Relaxed structures: CsKBrI

One point defect at a time was put into strained CsKBrI: K vacancy; Br vacancy. The perfect cell has 32 atoms. Its lattice was held, and the atoms relaxed.

CsKBrI (Pmm2), under +1% of biaxial strain in the (100) plane (on the ordered crystal's own axes), relaxed in PBEsol (VASP):
{"group": "Pmm2", "cell": {"a": 4.956, "b": 5.049, "c": 7.543}, "sites": [["Br", "1a", 0, 0, 0.9747], ["Cs", "1d", 0.5, 0.5, 0.0095], ["I", "1d", 0.5, 0.5, 0.5077], ["K", "1a", 0, 0, 0.5412]]}

CsKBrI (Pmm2), under +1% of biaxial strain in the (100) plane (on the ordered crystal's own axes), relaxed in PBEsol+D3(BJ) (SIESTA):
{"group": "Pmm2", "cell": {"a": 4.738, "b": 5.049, "c": 7.543}, "sites": [["Br", "1a", 0, 0, 0.9723], ["Cs", "1d", 0.5, 0.5, 0.012], ["I", "1d", 0.5, 0.5, 0.5078], ["K", "1a", 0, 0, 0.5411]]}

A neutral K vacancy in CsKBrI (Pmm2), under +1% of biaxial strain in the (100) plane (on the ordered crystal's own axes), 32-atom cell, spin-polarized, relaxed in PBEsol (VASP):
{"group": "Fmm2", "cell": {"a": 19.822, "b": 20.194, "c": 15.086}, "sites": [["Br", "4a", 0, 0, 0.5357], ["Br", "4a", 0, 0, 0.9564], ["Br", "8b", 0.25, 0.25, 0.0109], ["Br", "8c", 0, 0.2499, 0.0137], ["Br", "8d", 0.2499, 0, 0.514], ["Cs", "16e", 0.1235, 0.1235, 0.4954], ["Cs", "16e", 0.1236, 0.1235, 0.9967], ["I", "16e", 0.127, 0.1263, 0.7467], ["I", "16e", 0.1288, 0.1292, 0.2467], ["K", "4a", 0, 0, 0.746], ["K", "8b", 0.25, 0.25, 0.2286], ["K", "8c", 0, 0.2493, 0.2307], ["K", "8d", 0.2481, 0, 0.2308]]}

A neutral K vacancy in CsKBrI (Pmm2), under +1% of biaxial strain in the (100) plane (on the ordered crystal's own axes), 32-atom cell, spin-polarized, relaxed in PBEsol+D3(BJ) (SIESTA):
{"group": "Fmm2", "cell": {"a": 18.951, "b": 20.194, "c": 15.086}, "sites": [["Br", "4a", 0, 0, 0.5366], ["Br", "4a", 0, 0, 0.9531], ["Br", "8b", 0.25, 0.25, 0.0124], ["Br", "8c", 0, 0.2494, 0.5152], ["Br", "8d", 0.2497, 0, 0.0158], ["Cs", "16e", 0.1233, 0.1237, 0.9962], ["Cs", "16e", 0.1237, 0.1234, 0.4938], ["I", "16e", 0.1239, 0.1279, 0.2463], ["I", "16e", 0.1284, 0.1251, 0.7468], ["K", "4a", 0, 0, 0.7448], ["K", "8b", 0.25, 0.25, 0.2294], ["K", "8c", 0, 0.2476, 0.731], ["K", "8d", 0.2457, 0, 0.2315]]}

A neutral Br vacancy in CsKBrI (Pmm2), under +1% of biaxial strain in the (100) plane (on the ordered crystal's own axes), 32-atom cell, spin-polarized, relaxed in PBEsol (VASP):
{"group": "Fmm2", "cell": {"a": 19.822, "b": 20.194, "c": 15.086}, "sites": [["Br", "4a", 0, 0, 0.4943], ["Br", "8b", 0.25, 0.25, 0.0116], ["Br", "8c", 0, 0.2497, 0.012], ["Br", "8d", 0.2498, 0, 0.0122], ["Cs", "16e", 0.1247, 0.1246, 0.9948], ["Cs", "16e", 0.1263, 0.1264, 0.4947], ["I", "16e", 0.1248, 0.1248, 0.7449], ["I", "16e", 0.1249, 0.1249, 0.246], ["K", "4a", 0, 0, 0.27], ["K", "4a", 0, 0, 0.7187], ["K", "8b", 0.25, 0.25, 0.2297], ["K", "8c", 0, 0.2499, 0.2297], ["K", "8d", 0.2499, 0, 0.2299]]}

A neutral Br vacancy in CsKBrI (Pmm2), under +1% of biaxial strain in the (100) plane (on the ordered crystal's own axes), 32-atom cell, spin-polarized, relaxed in PBEsol+D3(BJ) (SIESTA):
{"group": "Fmm2", "cell": {"a": 18.951, "b": 20.194, "c": 15.086}, "sites": [["Br", "4a", 0, 0, 0.4937], ["Br", "8b", 0.25, 0.25, 0.0108], ["Br", "8c", 0, 0.2494, 0.014], ["Br", "8d", 0.249, 0, 0.0138], ["Cs", "16e", 0.1209, 0.1214, 0.9942], ["Cs", "16e", 0.1263, 0.1262, 0.4937], ["I", "16e", 0.1247, 0.1248, 0.2452], ["I", "16e", 0.1248, 0.1248, 0.7458], ["K", "4a", 0, 0, 0.2656], ["K", "4a", 0, 0, 0.7216], ["K", "8b", 0.25, 0.25, 0.2282], ["K", "8c", 0, 0.2499, 0.7309], ["K", "8d", 0.25, 0, 0.2312]]}
